Relaxed structures: Fm-3m Na2Te(110) on Fm-3m YN(100)

2 cells of Na2Te(110) on 6 of YN(100), with [001] along [011]; the film is strained by +1.5% and −4.3% in the plane and +1.2% along its normal. The learned potential PET-MAD placed the film on the substrate, for up to three pairs of terminations. DFT then relaxed up to 6 Å on each side of the interface, with the rest of the substrate held and the rest of the film rigid, and the same atoms of each slab alone.

The interface (60 N, 32 Na, 16 Te and 60 Y atoms), relaxed in r2SCAN+rVV10:
168
Lattice="6.9108 0 0 0 10.3662 0 0 0 56" pbc="T T F"
Y 1.728 1.726 6.542
Y 5.183 1.726 6.542
Y 1.728 5.181 6.542
Y 5.183 5.181 6.542
Y 1.728 8.636 6.542
Y 5.183 8.636 6.542
N 3.451 3.452 6.58
N 6.906 3.452 6.58
N 3.451 6.907 6.58
N 6.906 6.907 6.58
N 3.451 10.363 6.58
N 6.906 10.363 6.58
Y 0.003 0 8.924
Y 3.459 0 8.924
N 1.723 1.727 8.907
N 5.178 1.727 8.907
Y 0.003 3.456 8.924
Y 3.459 3.456 8.924
N 1.723 5.182 8.907
N 5.178 5.182 8.907
Y 0.003 6.911 8.924
Y 3.459 6.911 8.924
N 1.723 8.638 8.907
N 5.178 8.638 8.907
N 0 0 11.377
N 3.455 0 11.377
Y 1.728 1.728 11.377
Y 5.183 1.728 11.377
N 0 3.455 11.377
N 3.455 3.455 11.377
Y 1.728 5.183 11.377
Y 5.183 5.183 11.377
N 0 6.911 11.377
N 3.455 6.911 11.377
Y 1.728 8.639 11.377
Y 5.183 8.639 11.377
Y 0 0 13.82
Y 3.455 0 13.82
N 1.728 1.728 13.82
N 5.183 1.728 13.82
Y 0 3.455 13.82
Y 3.455 3.455 13.82
N 1.728 5.183 13.82
N 5.183 5.183 13.82
Y 0 6.911 13.82
Y 3.455 6.911 13.82
N 1.728 8.639 13.82
N 5.183 8.639 13.82
N 0 0 16.264
N 3.455 0 16.264
Y 1.728 1.728 16.264
Y 5.183 1.728 16.264
N 0 3.455 16.264
N 3.455 3.455 16.264
Y 1.728 5.183 16.264
Y 5.183 5.183 16.264
N 0 6.911 16.264
N 3.455 6.911 16.264
Y 1.728 8.639 16.264
Y 5.183 8.639 16.264
Y 0 0 18.707
Y 3.455 0 18.707
N 1.728 1.728 18.707
N 5.183 1.728 18.707
Y 0 3.455 18.707
Y 3.455 3.455 18.707
N 1.728 5.183 18.707
N 5.183 5.183 18.707
Y 0 6.911 18.707
Y 3.455 6.911 18.707
N 1.728 8.639 18.707
N 5.183 8.639 18.707
N 0 0 21.15
N 3.455 0 21.15
Y 1.728 1.728 21.15
Y 5.183 1.728 21.15
N 0 3.455 21.15
N 3.455 3.455 21.15
Y 1.728 5.183 21.15
Y 5.183 5.183 21.15
N 0 6.911 21.15
N 3.455 6.911 21.15
Y 1.728 8.639 21.15
Y 5.183 8.639 21.15
Y 0 0 23.594
Y 3.455 0 23.594
N 1.728 1.728 23.594
N 5.183 1.728 23.594
Y 0 3.455 23.594
Y 3.455 3.455 23.594
N 1.728 5.183 23.594
N 5.183 5.183 23.594
Y 0 6.911 23.594
Y 3.455 6.911 23.594
N 1.728 8.639 23.594
N 5.183 8.639 23.594
Y 1.743 1.727 25.997
Y 5.169 1.727 25.997
N -0.001 3.476 26.026
N 3.454 3.466 26.045
N -0.001 10.344 26.029
N 3.455 10.354 26.046
Y 1.744 5.192 26.062
Y 5.168 5.192 26.061
N 0 6.911 26.116
N 3.455 6.911 26.081
Y 1.744 8.629 26.063
Y 5.168 8.629 26.063
Y 0 0.046 28.343
N 1.686 1.729 28.273
N 5.221 1.729 28.272
Y -0.001 3.41 28.339
Y 3.456 0.055 28.446
Y 3.456 3.398 28.442
N 1.714 5.144 28.466
N 5.191 5.145 28.462
Y 0.001 6.908 28.462
N 1.715 8.677 28.472
N 5.191 8.677 28.47
Y 3.458 6.907 28.59
Na 1.769 4.454 31.334
Na 1.772 9.321 31.323
Na 5.136 9.33 31.332
Te 3.453 1.706 31.437
Na 5.13 4.434 31.366
Te 3.46 6.887 31.746
Te 0.007 4.285 33.941
Te 0.005 9.481 33.934
Na 1.733 1.698 33.956
Na 5.186 1.697 33.954
Na 1.674 6.886 34.117
Na 5.249 6.886 34.115
Te 3.463 1.698 36.59
Na 1.735 4.29 36.59
Na 5.191 4.29 36.59
Te 3.463 6.881 36.59
Na 1.735 9.473 36.59
Na 5.191 9.473 36.59
Na 1.735 1.698 39.175
Na 5.191 1.698 39.175
Te 0.007 4.29 39.175
Na 1.735 6.881 39.175
Na 5.191 6.881 39.175
Te 0.007 9.473 39.175
Te 3.463 1.698 41.761
Na 1.735 4.29 41.761
Na 5.191 4.29 41.761
Te 3.463 6.881 41.761
Na 1.735 9.473 41.761
Na 5.191 9.473 41.761
Na 1.735 1.698 44.346
Na 5.191 1.698 44.346
Te 0.007 4.29 44.346
Na 1.735 6.881 44.346
Na 5.191 6.881 44.346
Te 0.007 9.473 44.346
Na 1.71 4.291 46.936
Na 5.202 4.29 46.932
Na 1.71 9.474 46.936
Na 5.202 9.473 46.932
Te 3.458 1.7 46.97
Te 3.458 6.883 46.97
Na 1.578 1.702 49.4
Na 5.326 1.704 49.398
Na 1.578 6.885 49.4
Na 5.326 6.888 49.398
Te 6.906 4.293 49.503
Te 6.906 9.477 49.503

The strained slab of Fm-3m Na2Te(110) alone (32 Na and 16 Te atoms), relaxed in r2SCAN+rVV10:
48
Lattice="6.9108 0 0 0 10.3662 0 0 0 32" pbc="T T F"
Te 3.459 1.699 6.965
Te 3.461 6.883 6.967
Na 1.872 4.293 7.063
Na 5.031 4.29 7.076
Na 1.875 9.474 7.067
Na 5.034 9.472 7.072
Na 1.752 1.695 9.534
Na 5.174 1.694 9.532
Te 0.009 4.285 9.501
Na 1.747 6.877 9.533
Na 5.18 6.878 9.532
Te 0.009 9.471 9.502
Te 3.469 1.693 12.121
Na 1.741 4.284 12.121
Na 5.196 4.284 12.121
Te 3.469 6.876 12.121
Na 1.741 9.467 12.121
Na 5.196 9.467 12.121
Na 1.741 1.693 14.707
Na 5.196 1.693 14.707
Te 0.013 4.284 14.707
Na 1.741 6.876 14.707
Na 5.196 6.876 14.707
Te 0.013 9.467 14.707
Te 3.469 1.693 17.292
Na 1.741 4.284 17.292
Na 5.196 4.284 17.292
Te 3.469 6.876 17.292
Na 1.741 9.467 17.292
Na 5.196 9.467 17.292
Na 1.741 1.693 19.877
Na 5.196 1.693 19.877
Te 0.013 4.284 19.877
Na 1.741 6.876 19.877
Na 5.196 6.876 19.877
Te 0.013 9.467 19.877
Te 3.463 1.694 22.501
Na 1.716 4.285 22.468
Na 5.207 4.285 22.464
Te 3.463 6.878 22.501
Na 1.716 9.468 22.468
Na 5.207 9.468 22.464
Na 1.584 1.697 24.931
Na 5.332 1.699 24.93
Na 1.584 6.88 24.931
Na 5.332 6.882 24.93
Te 0.001 4.288 25.035
Te 0.001 9.471 25.035
